Relaxed surfaces of Ga3In4AsO13 (R-3)

Miller indices refer to the conventional cell with roughly a = 5.2 Å, c = 61.6 Å. A slab's termination, or an adsorbate's site, needn't be the most stable one. Unless it was free, the lattice is the bulk crystal's, which may come from another functional.

A (0001) slab (2 As, 6 Ga, 8 In and 26 O atoms), relaxed in r2SCAN+rVV10:
42
Lattice="5.248 0 0 -2.624 4.5449 0 0 0 35.0086" pbc="T T F"
O 0 0 7.042
As 0 0 8.634
O -0.68 1.437 9.392
O 1.719 3.238 9.392
O -1.039 4.415 9.392
In 2.624 1.515 10.183
In 0 3.03 10.818
O 3.472 0.179 11.771
O 1.043 1.449 11.771
O 3.357 2.917 11.771
Ga 0 0 12.6
Ga 2.624 1.515 13.124
O 1.56 0.115 13.952
O 4.368 1.294 13.952
O 1.944 3.136 13.952
In 0 3.03 14.756
In 0 0 15.592
O 0.88 1.73 16.406
O -1.566 2.918 16.406
O 0.686 4.442 16.406
Ga 2.624 1.515 17.259
Ga 0 3.03 17.749
O 1.938 0.103 18.603
O 4.19 1.626 18.603
O 1.744 2.815 18.603
In 0 0 19.416
In 2.624 1.515 20.253
O 0.68 1.409 21.057
O -1.744 3.251 21.057
O 1.064 4.43 21.057
Ga 0 3.03 21.885
Ga 0 0 22.409
O -0.733 1.628 23.238
O 1.581 3.096 23.238
O -0.848 4.366 23.238
In 2.624 1.515 24.191
In 0 3.03 24.826
O 3.663 0.13 25.616
O 0.905 1.307 25.616
O 3.304 3.108 25.616
As 0 0 26.374
O 0 0 27.967

A (0001) slab (4 As, 12 Ga, 16 In and 52 O atoms), relaxed in r2SCAN+rVV10 with the first 44 atoms held:
84
Lattice="5.248 0 0 -2.624 4.5449 0 0 0 55.0972" pbc="T T F"
Ga 2.624 1.515 17.255
Ga 0 3.03 17.753
O 1.934 0.103 18.602
O 4.192 1.624 18.602
O 1.746 2.819 18.602
In 0 0 19.43
In 2.624 1.515 20.239
O 0.692 1.41 21.071
O -1.749 3.241 21.071
O 1.057 4.439 21.071
Ga 0 3.03 21.936
Ga 0 0 22.408
O -0.688 1.637 23.26
O 1.55 3.131 23.26
O -0.862 4.322 23.26
In 2.624 1.515 24.034
In 0 3.03 24.997
O 3.692 0.244 25.537
O 0.989 1.225 25.537
O 3.191 3.076 25.537
As 0 0 26.216
O 0 3.03 27.259
O 0 0 27.839
As 0 3.03 28.881
O -0.989 1.805 29.561
O 1.556 2.786 29.561
O -0.567 4.499 29.561
In 0 0 30.1
In 2.624 1.515 31.063
O 0.688 1.393 31.837
O -1.762 3.253 31.837
O 1.074 4.444 31.837
Ga 0 3.03 32.689
Ga 0 0 33.161
O -0.692 1.62 34.026
O 1.567 3.136 34.026
O -0.875 4.334 34.026
In 2.624 1.515 34.858
In 0 3.03 35.667
O 3.502 0.211 36.495
O 1.056 1.406 36.495
O 3.314 2.927 36.495
Ga 0 0 37.344
Ga 2.624 1.515 37.842
O 0 0 7.042
As 0 0 8.634
O -0.68 1.437 9.392
O 1.719 3.238 9.392
O -1.039 4.415 9.392
In 2.624 1.515 10.183
In 0 3.03 10.818
O 3.472 0.179 11.771
O 1.043 1.449 11.771
O 3.357 2.917 11.771
Ga 0 0 12.6
Ga 2.624 1.515 13.124
O 1.56 0.115 13.952
O 4.368 1.294 13.952
O 1.944 3.136 13.952
In 0 3.03 14.756
In 0 0 15.592
O 0.88 1.73 16.406
O -1.566 2.918 16.406
O 0.686 4.442 16.406
O 1.566 0.112 38.691
O 4.369 1.3 38.691
O 1.938 3.133 38.691
In 0 3.03 39.505
In 0 0 40.341
O 0.88 1.736 41.145
O -1.56 2.915 41.145
O 0.68 4.439 41.145
Ga 2.624 1.515 41.973
Ga 0 3.03 42.497
O 1.891 0.113 43.326
O 4.205 1.581 43.326
O 1.776 2.851 43.326
In 0 0 44.279
In 2.624 1.515 44.914
O 0.68 1.593 45.705
O -1.585 3.16 45.705
O 0.905 4.337 45.705
As 0 3.03 46.463
O 0 3.03 48.055
